Relaxed crystal structures

ScSbSe3 (R3m), relaxed in vdW-DF-cx:
{"group": "R3m", "cell": {"a": 3.914, "c": 28.156}, "sites": [["Sc", "3a", 0, 0, 0], ["Sb", "3a", 0, 0, 0.2017], ["Se", "3a", 0, 0, 0.3815], ["Se", "3a", 0, 0, 0.6076], ["Se", "3a", 0, 0, 0.8125]]}

ScSbO3 (R-3), relaxed in vdW-DF-cx:
{"group": "R-3", "cell": {"a": 5.298, "c": 19.761}, "sites": [["Sc", "6c", 0, 0, 0.3333], ["Sb", "6c", 0, 0, 0.1046], ["O", "18f", 0.3319, -0.0004, 0.0571]]}

BiScO3 (R-3), relaxed in vdW-DF-cx:
{"group": "R-3", "cell": {"a": 5.69, "c": 14.653}, "sites": [["Sc", "6c", 0, 0, 0.3528], ["Bi", "6c", 0, 0, 0.1356], ["O", "18f", 0.4099, 0.028, 0.0811]]}

ScSbO3 (R-3), relaxed in vdW-DF-cx:
{"group": "R-3", "cell": {"a": 5.712, "c": 13.984}, "sites": [["Sc", "6c", 0, 0, 0.3587], ["Sb", "6c", 0, 0, 0.1428], ["O", "18f", 0.4371, 0.0369, 0.0872]]}

ScAsO3 (R-3), relaxed in vdW-DF-cx:
{"group": "R-3", "cell": {"a": 5.17, "c": 18.896}, "sites": [["Sc", "6c", 0, 0, 0.333], ["As", "6c", 0, 0, 0.1028], ["O", "18f", 0.3143, -0.0009, 0.0595]]}

ScAsS3 (R-3), relaxed in vdW-DF-cx:
{"group": "R-3", "cell": {"a": 6.335, "c": 18.069}, "sites": [["Sc", "6c", 0, 0, 0.3425], ["As", "6c", 0, 0, 0.1344], ["S", "18f", 0.3484, 0.0158, 0.0812]]}

BiScS3 (R3m), relaxed in vdW-DF-cx:
{"group": "R3m", "cell": {"a": 3.829, "c": 27.308}, "sites": [["Sc", "3a", 0, 0, 0], ["Bi", "3a", 0, 0, 0.2014], ["S", "3a", 0, 0, 0.3766], ["S", "3a", 0, 0, 0.6085], ["S", "3a", 0, 0, 0.8124]]}

YSbO3 (R-3), relaxed in vdW-DF-cx:
{"group": "R-3", "cell": {"a": 5.632, "c": 19.41}, "sites": [["Y", "6c", 0, 0, 0.3333], ["Sb", "6c", 0, 0, 0.1081], ["O", "18f", 0.3149, -0.0007, 0.0605]]}

Y2O3 (Ia-3), no spin, relaxed in vdW-DF-cx:
{"group": "Ia-3", "cell": {"a": 10.572}, "sites": [["Y", "8b", 0.25, 0.25, 0.25], ["Y", "24d", 0.9661, 0, 0.25], ["O", "48e", 0.3908, 0.1521, 0.3801]]}

ScAsSe3 (R3m), relaxed in vdW-DF-cx:
{"group": "R3m", "cell": {"a": 3.792, "c": 27.455}, "sites": [["Sc", "3a", 0, 0, 0], ["As", "3a", 0, 0, 0.2032], ["Se", "3a", 0, 0, 0.3851], ["Se", "3a", 0, 0, 0.6044], ["Se", "3a", 0, 0, 0.8186]]}

BiScSe3 (R3m), relaxed in vdW-DF-cx:
{"group": "R3m", "cell": {"a": 3.965, "c": 28.461}, "sites": [["Sc", "3a", 0, 0, 0], ["Bi", "3a", 0, 0, 0.2012], ["Se", "3a", 0, 0, 0.3798], ["Se", "3a", 0, 0, 0.6087], ["Se", "3a", 0, 0, 0.8106]]}

ScSbTe3 (R3m), relaxed in vdW-DF-cx:
{"group": "R3m", "cell": {"a": 4.165, "c": 30.165}, "sites": [["Sc", "3a", 0, 0, 0], ["Sb", "3a", 0, 0, 0.2025], ["Te", "3a", 0, 0, 0.385], ["Te", "3a", 0, 0, 0.6079], ["Te", "3a", 0, 0, 0.8126]]}
